Relaxed structures from a DFT study of a free-standing (010) film of 6 cation layers cut from polar orthorhombic (Pca21) Hf0.5Zr0.5O2; polar axis c, Hf and Zr in alternate planes, with 2 H2O taken up on each face per 27 Å² cell

They can include metastable forms, forms that only their symmetry keeps from distorting, and reference structures, such as a clean host or a free molecule. Many lattices were held, and may come from another functional. Learned potentials proposed many of the starting structures, and made any amorphous part.

A film (8 H, 6 Hf, 28 O and 6 Zr atoms), relaxed in r2SCAN+rVV10:
48
Lattice="5.0614 0 0 -0.0189 5.2481 0 0 0 30.7" pbc="T T F"
H 3.173 3.719 7.022
H 0.704 4.176 7.015
O 3.984 3.274 7.335
H 4.075 0.376 7.428
H 1.548 2.148 7.384
O 1.486 4.63 7.372
O 4.267 0.623 8.336
O 1.711 1.996 8.319
Hf 1.166 0.156 9.191
Zr 3.697 2.5 9.163
O 5.008 3.873 10.114
O 2.46 4.03 10.112
O 2.449 1.301 10.543
O 4.997 1.357 10.541
Hf 1.214 2.802 11.484
Zr 3.734 5.103 11.492
O 3.081 3.284 12.436
O 0.558 4.565 12.464
O 3.091 0.663 13.232
O 0.57 1.938 13.206
Hf 1.231 0.183 14.189
Zr 3.754 2.47 14.177
O 5.024 3.874 15.142
O 2.475 4.023 15.141
O 5.033 1.25 15.558
O 2.484 1.399 15.559
Hf 1.222 2.807 16.511
Zr 3.745 5.093 16.523
O 3.082 3.286 17.468
O 0.56 4.561 17.495
O 0.567 1.94 18.236
O 3.09 0.66 18.264
Hf 1.223 0.177 19.216
Zr 3.743 2.478 19.207
O 2.44 3.924 20.157
O 4.987 3.979 20.159
O 5.016 1.248 20.586
O 2.47 1.405 20.589
Hf 1.157 2.779 21.509
Zr 3.687 5.122 21.537
O 4.258 3.245 22.363
O 1.702 4.619 22.381
O 1.496 2.005 23.328
H 4.065 2.998 23.272
H 1.538 4.771 23.316
O 3.995 0.647 23.365
H 3.184 1.093 23.679
H 0.714 1.551 23.685

A film (8 H, 6 Hf, 28 O and 6 Zr atoms), relaxed in r2SCAN+rVV10:
48
Lattice="5.0614 0 0 -0.0189 5.2481 0 0 0 30.6" pbc="T T F"
H 3.159 3.704 7.013
H 0.687 4.163 7.008
O 3.971 3.261 7.327
H 4.06 0.361 7.422
H 1.534 2.138 7.377
O 1.471 4.616 7.365
O 4.253 0.61 8.33
O 1.698 1.984 8.312
Hf 1.154 0.144 9.183
Zr 3.684 2.487 9.156
O 4.995 3.862 10.107
O 2.448 4.019 10.104
O 2.437 1.291 10.536
O 4.986 1.345 10.533
Hf 1.202 2.792 11.476
Zr 3.723 5.094 11.486
O 3.068 3.276 12.43
O 0.546 4.554 12.459
O 3.081 0.656 13.223
O 0.559 1.928 13.197
Hf 1.224 0.175 14.181
Zr 3.748 2.464 14.169
O 5.018 3.864 15.14
O 2.469 4.02 15.139
O 5.027 1.24 15.549
O 2.478 1.397 15.55
Hf 1.215 2.799 16.507
Zr 3.738 5.089 16.52
O 3.062 3.289 17.476
O 0.54 4.544 17.504
O 3.07 0.664 18.246
O 0.548 1.922 18.22
Hf 1.221 0.17 19.216
Zr 3.748 2.475 19.204
O 5.006 3.897 20.176
O 2.458 3.995 20.172
O 5.028 1.272 20.587
O 2.48 1.373 20.58
Hf 1.213 2.772 21.525
Zr 3.727 5.123 21.548
O 3.135 3.261 22.409
O 0.613 4.591 22.427
O 0.967 1.963 23.332
H 3.263 3.076 23.343
O 3.479 0.66 23.364
H 0.743 4.733 23.369
H 2.602 1.026 23.592
H 0.104 1.593 23.591

A film (8 H, 6 Hf, 28 O and 6 Zr atoms), relaxed in r2SCAN+rVV10:
48
Lattice="5.0614 0 0 -0.0189 5.2481 0 0 0 30.8" pbc="T T F"
H 3.167 3.693 6.994
H 0.69 4.151 6.994
O 3.975 3.245 7.308
O 1.472 4.609 7.347
H 4.065 0.364 7.399
H 1.537 2.125 7.357
O 4.253 0.6 8.312
O 1.698 1.976 8.293
Zr 3.684 2.478 9.138
Hf 1.154 0.136 9.165
O 4.994 3.854 10.09
O 2.448 4.011 10.087
O 2.437 1.283 10.518
O 4.985 1.338 10.516
Hf 1.201 2.785 11.459
Zr 3.722 5.086 11.469
O 3.068 3.269 12.412
O 0.546 4.548 12.44
O 3.078 0.649 13.208
O 0.556 1.923 13.181
Hf 1.218 0.171 14.164
Zr 3.742 2.457 14.153
O 5.011 3.864 15.118
O 2.462 4.01 15.117
O 5.02 1.24 15.534
O 2.471 1.386 15.535
Hf 1.211 2.798 16.488
Zr 3.734 5.081 16.5
O 3.076 3.273 17.44
O 0.555 4.555 17.466
O 3.08 0.649 18.245
O 0.557 1.93 18.215
Hf 1.208 0.176 19.194
Zr 3.727 2.458 19.185
O 2.44 3.906 20.112
O 4.987 3.974 20.113
O 4.987 1.236 20.575
O 2.44 1.398 20.582
Hf 1.12 2.799 21.483
Zr 3.652 5.079 21.509
O 4.268 3.26 22.369
O 1.712 4.586 22.378
H 1.411 0.093 22.923
H 3.955 2.504 22.917
O 1.384 1.793 23.233
O 3.895 0.826 23.271
H 3.072 0.949 23.767
H 0.609 1.754 23.806
